Relaxed structures from a DFT study of these cases:
- the reaction O-H* + Si(nPr)Cl3 → O-Si(nPr)Cl2* + HCl (Si(nPr)Cl3 = trichloro(propyl)silane) on methylated amorphous SiO2 (a model of SiOCH), with 2.8 Si-CH3 and 1.4 OH per nm²
- trichloro(propyl)silane adsorbed on methylated amorphous SiO2 (a model of SiOCH), with 2.8 Si-CH3 and 1.4 OH per nm²

They can include metastable forms and reference structures, such as a clean host or a free molecule. Learned potentials proposed many of the starting structures, and made any amorphous part.

A slab (C7Cl2H26O56Si30), relaxed in r2SCAN+rVV10 with the first 34 atoms held:
121
Lattice="12.0481 0 0 -0.1842 12.0409 0 0 0 32.5" pbc="T T F"
H 6.495 8.504 6
H 1.397 2.37 6.221
H 5.891 4.253 6.189
H 11.44 11.547 6.236
O 0.269 11.59 6.618
O 0.771 2.226 6.933
O 8.161 3.645 7.092
H 10.634 4.226 7.212
Si 6.606 3.958 7.436
Si 6.571 8.685 7.449
Si 0.771 0.764 7.654
O 7.192 10.182 7.744
H 2.94 4.14 7.884
Si 9.444 3.98 8.027
O 5.941 2.668 8.148
O 7.549 7.546 8.092
O 5.076 8.57 8.086
O 2.237 0.405 8.21
O 6.488 5.182 8.481
O 9.145 0.083 8.704
O 11.695 0.874 8.784
O 9.067 5.368 8.81
O 3.884 10.753 8.875
O 9.703 2.679 8.951
Si 7.654 6.183 8.968
Si 7.948 10.878 9
Si 3.326 0.06 9.346
Si 10.2 1.178 9.301
Si 4.285 9.267 9.312
O 8.806 9.659 9.647
O 2.968 8.441 9.835
O 6.863 11.426 10.101
O 5.329 9.28 10.562
O 2.308 11.819 10.685
Si 3.015 4.299 9.33
O 3.014 5.894 9.466
O 4.472 1.164 9.662
Si 5.365 2.515 9.669
O 4.383 3.746 9.99
O 1.803 3.598 10.151
O 7.309 6.463 10.517
Si 2.852 7.023 10.58
O 6.533 2.628 10.809
O 10.326 1.09 10.903
Si 9.203 9.483 11.214
O 1.41 6.787 11.289
O 11.728 3.265 11.54
O 10.679 10.031 11.489
O 4.138 7.031 11.581
Si 1.3 3.315 11.667
O 9.022 7.969 11.719
Si 7.093 11.47 11.715
Si 10.464 2.341 11.919
O 9.036 3.161 11.864
Si 4.973 8.399 11.918
Si 7.576 2.415 12.035
Si 7.678 7.091 11.953
Si 2.006 0.29 12.134
O 7.937 0.851 12.056
O 8.176 10.354 12.097
O 1.964 1.926 12.216
O 0.317 11.828 12.344
O 6.413 7.965 12.516
O 1.69 4.571 12.648
O 5.865 11.276 12.747
Si 1.16 6.119 12.754
Si 11.435 10.601 12.797
O 3.986 9.247 12.87
O 8.005 5.964 13.037
O 0.263 9.349 13.308
O 2.741 11.611 13.256
O 10.753 1.823 13.408
O 11.699 6.121 13.353
O 7.067 2.76 13.536
H 9.208 3.891 13.727
O 1.932 7.169 13.74
O 10.403 11.244 13.894
Si 3.357 10.275 13.958
Si 1.135 8.471 14.36
Si 5.96 11.256 14.415
Si 10.298 0.704 14.478
O 9.167 4.269 14.616
Si 8.502 5.765 14.578
H 7.033 9.12 14.741
H 8.268 10.37 14.711
O 8.756 0.997 14.819
O 6.21 0.74 14.934
Si 7.369 1.87 14.91
Si 11.306 6.464 14.937
O 2.272 9.489 14.879
O 9.716 6.793 14.964
O 4.525 10.723 14.952
H 1.609 1.977 15.122
H 4.025 2.548 15.093
C 7.266 10.137 15.059
H 6.227 5.47 15.434
O 0.071 7.827 15.394
H 11.427 4.138 15.72
C 7.104 6.045 15.733
H 6.834 7.103 15.719
H 2.56 0.669 15.802
O 11.19 0.935 15.792
C 2.236 1.7 15.976
C 3.457 2.609 16.023
H 0.888 5.025 16.024
C 11.845 5.092 16.039
H 3.164 3.651 16.177
H 7.253 10.167 16.151
C 7.267 2.772 16.501
H 6.384 3.408 16.55
H 8.153 3.369 16.702
H 4.12 2.32 16.841
H 7.362 5.784 16.76
H 11.542 5.28 17.072
Si 11.952 0.697 17.19
C 1.401 1.769 17.263
H 7.173 2.015 17.283
Cl 0.204 10.755 17.316
H 1.063 2.796 17.442
H 2.004 1.485 18.132
Cl 10.647 1.13 18.709
